Relaxed structures: R-3m CdCN2(01-12) on P4/nmm SnO(001)

3 cells of CdCN2(01-12) on 4 of SnO(001), with [01-1-1] along [110]; the film is strained by +1.8% and +1.3% in the plane and −1.7% along its normal. The learned potential PET-MAD placed the film on the substrate, for up to three pairs of terminations. DFT then relaxed up to 6 Å on each side of the interface, with the rest of the substrate held and the rest of the film rigid, and the same atoms of each slab alone.

The strained slab of R-3m CdCN2(01-12) alone (21 C, 21 Cd and 42 N atoms), relaxed in r2SCAN+rVV10:
84
Lattice="3.7972 3.7972 0 -7.5945 7.5945 0 0 0 30.24" pbc="T T F"
N 0.918 2.809 6.582
N -1.613 5.34 6.582
N -4.144 7.872 6.582
C 1.759 3.65 6.848
C -0.772 6.181 6.848
C -3.304 8.713 6.848
Cd -1.355 3.068 6.936
Cd -3.886 5.599 6.936
Cd -6.417 8.131 6.936
N 2.615 4.505 7.143
N 0.083 7.037 7.143
N -2.448 9.568 7.143
N -1.279 3.141 9.259
N -3.81 5.672 9.259
N -6.342 8.204 9.259
C -0.452 3.97 9.626
Cd 2.709 4.601 9.565
C -2.983 6.501 9.626
Cd 0.178 7.132 9.565
C -5.515 9.033 9.626
Cd -2.354 9.664 9.565
N 0.377 4.801 9.99
N -2.154 7.333 9.99
N -4.686 9.864 9.99
N -0.882 0.967 11.893
N -3.413 3.498 11.893
N -5.945 6.03 11.893
C -0.11 1.814 12.345
C -2.641 4.345 12.345
Cd 0.524 4.979 12.345
C -5.173 6.876 12.345
Cd -2.007 7.51 12.345
Cd -4.539 10.042 12.345
N 0.664 2.658 12.797
N -1.868 5.189 12.797
N -4.399 7.721 12.797
N 0.797 5.178 14.667
N -1.734 7.709 14.667
N -4.266 10.241 14.667
Cd 0.938 2.861 15.12
Cd -1.594 5.392 15.12
C 1.569 6.024 15.12
Cd -4.125 7.924 15.12
C -0.962 8.556 15.12
C -3.494 11.087 15.12
N -1.455 3.071 15.572
N -3.986 5.603 15.572
N -6.518 8.134 15.572
N 1.211 3.059 17.442
N -1.321 5.591 17.442
N -3.852 8.122 17.442
Cd -1.18 3.274 17.894
C 1.982 3.906 17.894
Cd -3.712 5.806 17.894
C -0.549 6.437 17.894
Cd -6.243 8.337 17.894
C -3.081 8.969 17.894
N 2.756 4.75 18.346
N 0.225 7.282 18.346
N -2.307 9.813 18.346
N -1.029 3.455 20.248
N -3.56 5.987 20.248
N -6.091 8.518 20.248
C -0.2 4.288 20.608
C -2.732 6.819 20.608
C -5.263 9.351 20.608
Cd -0.829 1.127 20.685
Cd -3.36 3.659 20.685
Cd -5.891 6.19 20.685
N 0.626 5.119 20.965
N -1.905 7.65 20.965
N -4.437 10.182 20.965
N -0.745 1.211 23.115
N -3.277 3.742 23.115
N -5.808 6.274 23.115
Cd 0.698 5.185 23.316
Cd -1.833 7.716 23.316
Cd -4.365 10.248 23.316
C 0.113 2.067 23.397
C -2.419 4.598 23.397
C -4.95 7.13 23.397
N 0.955 2.909 23.646
N -1.576 5.44 23.646
N -4.108 7.972 23.646
